Relaxed surfaces of Sr2Si3O8 (P21/c)

Miller indices refer to the conventional cell with roughly a = 12.0 Å, b = 4.6 Å, c = 13.4 Å, beta = 93.5°. A slab's termination, or an adsorbate's site, needn't be the most stable one. Unless it was free, the lattice is the bulk crystal's, which may come from another functional.

A (102) slab (64 O, 24 Si and 16 Sr atoms), relaxed in r2SCAN:
104
Lattice="4.5951 0 0 0 28.0836 0 0 0 27.7645" pbc="T T F"
Sr 3.381 0.077 8.224
Sr 3.512 14.119 8.224
O 3.503 11.886 8.394
O 3.389 25.928 8.394
O 1.127 0.565 8.942
O 1.171 14.606 8.942
Sr 3.604 7.041 9.553
O 0.858 10.546 9.584
Si 3.91 11.023 9.645
Sr 3.289 21.083 9.553
O 1.44 24.588 9.584
Si 2.983 25.065 9.645
O 3.27 4.721 9.9
O 3.623 18.763 9.9
O 1.248 7.855 10.016
O 3.153 9.587 9.951
O 1.05 21.897 10.016
O 3.74 23.629 9.951
Si 0.803 0.802 10.49
Si 1.581 9.375 10.462
Si 1.495 14.844 10.49
Si 0.717 23.417 10.462
O 3.804 0.385 10.677
O 3.089 14.427 10.677
O 1.04 2.323 10.932
O 1.258 16.365 10.932
O 3.673 11.854 11.07
O 3.219 25.896 11.07
Si 3.127 4.853 11.466
Si 3.766 18.895 11.466
O 0.792 13.823 11.561
O 1.505 27.865 11.561
Si 3.825 13.352 11.701
Si 3.067 27.393 11.701
O 3.502 6.364 11.92
O 3.391 20.406 11.92
O 1.417 9.561 12.044
O 0.88 23.603 12.044
O 1.6 4.637 12.093
O 0.698 18.679 12.093
Si 0.848 3.196 12.299
Si 1.449 17.238 12.299
O 3.882 3.687 12.398
O 3.011 17.729 12.398
Sr 1.063 7.227 12.834
Sr 1.234 21.269 12.834
O 3.406 13.308 13.218
O 3.487 27.35 13.218
Sr 3.323 10.585 13.409
Sr 3.569 24.626 13.409
O 1.234 2.384 13.604
O 1.063 16.426 13.604
O 3.532 8.249 14.16
O 3.361 22.291 14.16
Sr 1.026 0.049 14.356
Sr 1.272 14.09 14.356
O 1.189 11.367 14.546
O 1.108 25.409 14.546
Sr 3.361 3.406 14.931
Sr 3.532 17.448 14.931
O 1.585 6.946 15.366
O 0.713 20.988 15.366
Si 3.146 7.437 15.466
Si 3.747 21.479 15.466
O 3.715 1.072 15.721
O 3.897 5.996 15.671
O 3.178 15.113 15.721
O 2.995 20.038 15.671
O 1.204 4.269 15.845
O 1.093 18.311 15.845
Si 0.77 11.323 16.064
Si 1.528 25.365 16.064
O 3.803 10.851 16.203
O 3.09 24.893 16.203
Si 0.829 5.78 16.298
Si 1.469 19.822 16.298
O 0.922 12.821 16.694
O 1.376 26.863 16.694
O 3.337 8.31 16.832
O 3.555 22.352 16.832
O 1.506 10.248 17.087
O 0.791 24.29 17.087
Si 3.878 1.258 17.302
Si 3.1 9.831 17.274
Si 3.015 15.299 17.302
Si 3.792 23.873 17.274
O 3.545 2.778 17.749
O 3.347 16.82 17.749
O 0.856 1.046 17.813
O 1.442 15.088 17.813
O 0.972 5.912 17.865
O 1.325 19.953 17.865
Si 0.686 13.652 18.119
Si 1.612 27.694 18.119
O 3.155 0.087 18.18
Sr 1.306 3.592 18.211
O 3.738 14.129 18.18
Sr 0.991 17.634 18.211
O 3.425 10.068 18.823
O 3.468 24.11 18.823
O 1.092 12.789 19.37
O 1.206 26.831 19.37
Sr 1.083 10.556 19.54
Sr 1.214 24.598 19.54

A (100) slab (32 O, 12 Si and 8 Sr atoms), relaxed in r2SCAN with the first 20 atoms held:
52
Lattice="4.5951 0 0 0 13.4601 0 0 0 26.9244" pbc="T T F"
O 3.665 1.807 11.552
O 3.227 8.537 11.552
Sr 3.569 5.895 11.775
Sr 3.323 12.625 11.775
O 1.127 5.247 13.002
O 1.17 11.977 13.002
Si 3.835 2.135 13.149
Si 3.058 8.865 13.149
O 0.808 2.498 13.453
O 3.106 3.567 13.471
O 1.489 9.228 13.453
O 3.787 10.297 13.471
Si 1.538 3.93 13.776
Si 0.76 10.66 13.776
O 3.425 0.818 13.923
O 3.468 7.548 13.923
Sr 1.272 0.17 15.149
Sr 1.026 6.9 15.149
O 1.368 4.258 15.373
O 0.93 10.988 15.373
O 1.178 6.699 7.806
O 1.12 13.429 7.806
Sr 1.351 4.576 8.771
Sr 0.946 11.306 8.771
Si 1.484 0.72 9.138
O 3.02 1.315 9.116
Si 0.814 7.45 9.138
O 3.872 8.045 9.116
O 0.75 2.198 9.49
O 1.547 8.928 9.49
O 3.489 3.951 9.895
O 3.404 10.681 9.895
Si 3.815 2.382 10.019
Si 3.078 9.112 10.019
O 1.024 6.428 10.389
O 1.274 13.158 10.389
O 3.572 6.367 16.536
O 3.321 13.097 16.536
Si 1.517 3.683 16.906
Si 0.781 10.413 16.906
O 1.191 2.114 17.03
O 1.106 8.844 17.03
O 3.048 3.867 17.434
O 3.845 10.597 17.434
O 0.723 4.75 17.809
Si 3.781 5.345 17.787
O 1.575 11.48 17.809
Si 3.112 12.075 17.787
Sr 3.649 1.489 18.153
Sr 3.244 8.219 18.153
O 3.418 6.096 19.119
O 3.475 12.826 19.119
